Relaxed crystal structures

Ge2Sb2Te5 (P-3m1), relaxed in PBE:
{"group": "P-3m1", "cell": {"a": 4.296, "c": 17.564}, "sites": [["Te", "1a", 0, 0, 0], ["Ge", "2d", "1/3", "2/3", 0.0986], ["Te", "2d", "2/3", "1/3", 0.1948], ["Sb", "2c", 0, 0, 0.3106], ["Te", "2d", "1/3", "2/3", 0.4079]]}

TlAg3Te2 (C2/m), relaxed in PBE:
{"group": "C2/m", "cell": {"a": 17.333, "b": 4.536, "c": 9.649, "beta": 116.02}, "sites": [["Tl", "4i", 0.3703, 0, 0.4066], ["Ag", "4i", 0.4463, 0, 0.0947], ["Ag", "4i", 0.9118, 0, 0.8695], ["Ag", "4i", 0.8126, 0, 0.0448], ["Te", "4i", -0.0091, 0, 0.2942], ["Te", "4i", 0.2948, 0, 0.8043]]}

TlAg5Te3 (P21/m), relaxed in PBE:
{"group": "P2_1/m", "cell": {"a": 8.853, "b": 4.621, "c": 11.378, "beta": 101.29}, "sites": [["Tl", "2e", 0.6978, 0.75, 0.7911], ["Ag", "2e", 0.0107, 0.25, 0.9266], ["Ag", "2e", 0.4549, 0.25, 0.9242], ["Ag", "2e", 0.175, 0.75, 0.6737], ["Ag", "2e", 0.6249, 0.25, 0.5036], ["Ag", "2e", 0.1267, 0.25, 0.4915], ["Te", "2e", 0.7657, 0.25, 0.0654], ["Te", "2e", 0.9232, 0.25, 0.6701], ["Te", "2e", 0.4142, 0.25, 0.6658]]}

Ag5SbTe4 (Cmc21), relaxed in PBE:
{"group": "Cmc2_1", "cell": {"a": 8.565, "b": 13.743, "c": 9.62}, "sites": [["Sb", "4a", 0, 0.2981, 0.08], ["Ag", "4a", 0.5, 0.3528, 0.1527], ["Ag", "8b", 0.1825, 0.0504, 0.2486], ["Ag", "8b", 0.3221, 0.0948, -0.0425], ["Te", "4a", 0, 0.0136, -0.0169], ["Te", "4a", 0.5, -0.0003, 0.1616], ["Te", "8b", 0.2446, 0.2559, 0.2676]]}

TlAg5Te3 (P21/m), relaxed in PBE:
{"group": "P2_1/m", "cell": {"a": 10.391, "b": 4.864, "c": 10.558, "beta": 118.71}, "sites": [["Tl", "2e", 0.1764, 0.25, 0.3362], ["Ag", "2e", 0.0801, 0.25, 0.9932], ["Ag", "2e", 0.4425, 0.25, 0.8233], ["Ag", "2e", 0.5283, 0.25, 0.5937], ["Ag", "2e", 0.6807, 0.25, 0.1185], ["Ag", "2e", 0.9176, 0.25, 0.4401], ["Te", "2e", 0.1289, 0.25, 0.7423], ["Te", "2e", 0.6155, 0.25, 0.3745], ["Te", "2e", 0.759, 0.25, 0.8921]]}

TlAg3Te2 (Pmn21), relaxed in PBE:
{"group": "Pmn2_1", "cell": {"a": 4.952, "b": 9.65, "c": 7.362}, "sites": [["Tl", "2a", 0, 0.7853, 0.665], ["Ag", "2a", 0, 0.4788, 0.8607], ["Ag", "2a", 0, 0.9395, 0.1232], ["Ag", "2a", 0, 0.3867, 0.4559], ["Te", "2a", 0, 0.6165, 0.2146], ["Te", "2a", 0, 0.0949, 0.4434]]}

TlAg3Te2 (Ama2), relaxed in PBE:
{"group": "Ama2", "cell": {"a": 8.946, "b": 15.31, "c": 4.881}, "sites": [["Tl", "4b", 0.25, 0.0892, 0], ["Ag", "4b", 0.25, 0.4131, 0.1733], ["Ag", "8c", 0.0068, 0.1892, 0.4869], ["Te", "4a", 0, 0, 0.4582], ["Te", "4b", 0.25, 0.2944, 0.6043]]}

TlAg3Te2 (P-6), relaxed in PBE:
{"group": "P-6", "cell": {"a": 10.728, "c": 4.804}, "sites": [["Tl", "1a", 0, 0, 0], ["Tl", "1c", "1/3", "2/3", 0], ["Tl", "1f", "2/3", "1/3", 0.5], ["Ag", "3j", 0.3513, 0.1065, 0], ["Ag", "3k", 0.141, 0.5884, 0.5], ["Ag", "3k", 0.2981, 0.2381, 0.5], ["Te", "3j", 0.4546, 0.4106, 0], ["Te", "3k", 0.0595, 0.2875, 0.5]]}

TlAg3Te2 (Pmmn), relaxed in PBE:
{"group": "Pmmn", "origin": 2, "cell": {"a": 4.791, "b": 6.714, "c": 10.104}, "sites": [["Tl", "2a", 0.25, 0.25, 0.0787], ["Ag", "2a", 0.25, 0.25, 0.6754], ["Ag", "4e", 0.25, 0.0009, 0.4161], ["Te", "2b", 0.25, 0.75, 0.1726], ["Te", "2b", 0.25, 0.75, 0.6536]]}

Sb2Te2Se (R-3m), relaxed in PBE:
{"group": "R-3m", "cell": {"a": 4.242, "c": 31.747}, "sites": [["Se", "3a", 0, 0, 0], ["Sb", "6c", 0, 0, 0.3901], ["Te", "6c", 0, 0, 0.2217]]}
